Relaxed structures: P4/nmm BaHfN2(001) on Fm-3m LiF(100)

1 cell of BaHfN2(001) on 2 of LiF(100), with [010] along [001]; the film is strained by −3.8% and −3.8% in the plane and +5.1% along its normal. The learned potential PET-MAD placed the film on the substrate, for up to three pairs of terminations. DFT then relaxed up to 6 Å on each side of the interface, with the rest of the substrate held and the rest of the film rigid, and the same atoms of each slab alone.

The interface (6 Ba, 18 F, 6 Hf, 18 Li and 12 N atoms), relaxed in r2SCAN+rVV10:
60
Lattice="2.8046 2.8046 0 -2.8046 2.8046 0 0 0 56" pbc="T T F"
F -1.398 1.402 6.574
F -1.398 4.207 6.574
Li -2.803 2.803 6.656
Li 0.001 2.803 6.656
Li -1.398 1.404 8.59
F -2.802 2.804 8.601
F 0.003 2.804 8.601
Li -1.398 4.209 8.59
Li 0 0 10.59
F -1.402 1.402 10.59
F 1.402 1.402 10.59
Li 0 2.805 10.59
F 0 0 12.573
Li -1.402 1.402 12.573
Li 1.402 1.402 12.573
F 0 2.805 12.573
Li 0 0 14.556
F -1.402 1.402 14.556
F 1.402 1.402 14.556
Li 0 2.805 14.556
F 0 0 16.539
Li -1.402 1.402 16.539
Li 1.402 1.402 16.539
F 0 2.805 16.539
F 1.401 1.402 18.534
Li -0.001 2.804 18.51
F 1.401 4.207 18.534
Li 2.804 2.804 18.552
Li 1.401 1.401 20.542
F -0.002 2.804 20.514
F 2.803 2.804 20.512
Li 1.401 4.207 20.542
Li 0 2.805 22.29
F 1.399 1.401 22.701
F 1.399 4.205 22.701
Li 2.794 2.797 23.239
Ba -0.016 2.792 25.108
N 2.793 2.796 25.434
Hf 2.791 2.795 27.424
N 1.389 1.392 28.204
N 1.389 4.197 28.204
Hf -0.014 2.794 28.984
N -0.015 2.793 30.98
Ba 2.791 2.795 31.293
Ba -0.014 2.795 33.886
N 2.789 2.792 34.2
Hf 2.79 2.792 36.201
N 1.387 1.39 36.982
N 1.388 4.194 36.982
Hf -0.015 2.793 37.766
N -0.015 2.793 39.765
Ba 2.791 2.795 40.078
Ba -0.014 2.795 42.671
N 2.789 2.792 42.985
Hf -0.013 5.594 44.986
N -1.415 4.191 45.76
N 1.389 4.19 45.758
Hf -0.015 2.788 46.56
N -0.018 2.78 48.55
Ba -0.009 5.596 49.057

The strained slab of P4/nmm BaHfN2(001) alone (6 Ba, 6 Hf and 12 N atoms), relaxed in r2SCAN+rVV10:
24
Lattice="2.8046 2.8046 0 -2.8046 2.8046 0 0 0 38.4" pbc="T T F"
Ba -0.062 2.755 7.247
N 2.74 2.752 7.648
Hf 2.74 2.753 9.638
N 1.338 1.351 10.423
N 1.338 4.156 10.423
Hf -0.065 2.753 11.2
N -0.066 2.753 13.197
Ba 2.741 2.755 13.511
Ba -0.065 2.755 16.104
N 2.739 2.752 16.418
Hf 2.739 2.752 18.419
N 1.337 1.35 19.2
N 1.337 4.154 19.2
Hf -0.065 2.753 19.983
N -0.066 2.753 21.982
Ba 2.741 2.755 22.296
Ba -0.065 2.755 24.888
N 2.739 2.752 25.203
Hf 2.741 2.75 27.204
N 1.34 1.347 27.978
N 1.339 4.15 27.976
Hf -0.065 2.748 28.777
N -0.068 2.74 30.768
Ba 2.745 2.752 31.275
